Tetragonal Na2AlH5 from first principles

Na2AlH5 was derived from K2AlH5 (P4/mmm; itself a constructed crystal) by replacing K by Na.

Structure relaxed by HSE06 in the program VASP. Also run on that structure: G0W0@r2SCAN (VASP). Relaxed separately: r2SCAN (VASP).

Computing times, on virtual CPUs of a shared Intel Xeon server
Method | k-points | One run
HSE06 (VASP) | 4×4×7 | not given
r2SCAN (VASP) | 4×4×7 | not given
SCAN (GPAW) | 4×4×7 | 49 s on 2 CPUs
r2SCANh (VASP) | 3×3×5 | not given
G0W0@r2SCAN (VASP) | 3×3×4 | not given
evGW0@PBEsol (VASP) | 2×2×4 | not given
RPA@r2SCAN (VASP) | n/a | not given
G0W0+BSE (VASP) | 5×5×8 | not given
One run is the wall time to compute the 8-atom cell from scratch, at fixed geometry with those k-points, plus any analysis of its bands, orbitals and charges, which differs between methods. Semilocal runs correct the energies, forces and stresses of r2SCANh (VASP) for a coarse k-mesh, and a single run's time leaves them out. The time of a method with +BSE in its name includes its semilocal bands and screening, but not the run whose gap it borrows. The RPA's time for a cell covers about twenty starts of its program, on the primitive cell and several k-meshes, which count as one run.

A machine-learned potential finds that this structure, once disturbed, distorts and gains at least 16 meV per atom. The G0W0@r2SCAN gap is rough, as its basis and k-mesh aren't fully converged.

data_Na2AlH5
_symmetry_space_group_name_H-M 'P4/mmm'
_symmetry_Int_Tables_number 123
_cell_length_a 5.352
_cell_length_b 5.352
_cell_length_c 3.394
_cell_angle_alpha 90
_cell_angle_beta 90
_cell_angle_gamma 90
loop_
_atom_site_label
_atom_site_fract_x
_atom_site_fract_y
_atom_site_fract_z
H1 0 0 0.5
H2 0.2289 0.2289 0
Al1 0 0 0
Na1 0 0.5 0.5

Al has 6 H at 1.70 to 1.73 Å.

Band gap (eV): HSE06 gives 2.93, G0W0@r2SCAN gives 4.55, r2SCAN gives 2.46
Formation energy (eV/atom): HSE06 gives −0.167, r2SCAN gives −0.218
Volume per atom (Å³): HSE06 gives 12.15, r2SCAN gives 11.93
Harmonic-mean electron mass (m_e): r2SCAN gives 0.447
Harmonic-mean hole mass (m_e): r2SCAN gives 0.93

In HSE06 the gap is indirect. The self-consistent evGW0@PBEsol in the program VASP gives a band gap of 4.53 eV. Excitons were added by the Bethe-Salpeter equation (G0W0+BSE, in VASP), on r2SCAN bands moved rigidly to the gap of G0W0@r2SCAN. The equation's k-mesh and limited bands can put its refractive index 5% off, or 10% near the absorption edge. Too narrow a borrowed gap puts the excitons too low by as much, and an index too high. In G0W0+BSE, the mean refractive index at 589 nm is 1.77.

At 0 K, PBEsol in the program Quantum ESPRESSO finds it unstable, with imaginary vibration at the zone centre (down to 269i cm⁻¹). The RPA's numerical error is about 5 meV per atom in a crystal with a clear gap and 15 in one without, or at times three times that, so it doesn't resolve smaller differences. In RPA@r2SCAN (VASP), at the HSE06 geometry, this crystal's formation energy from the elements is −0.235 eV/atom.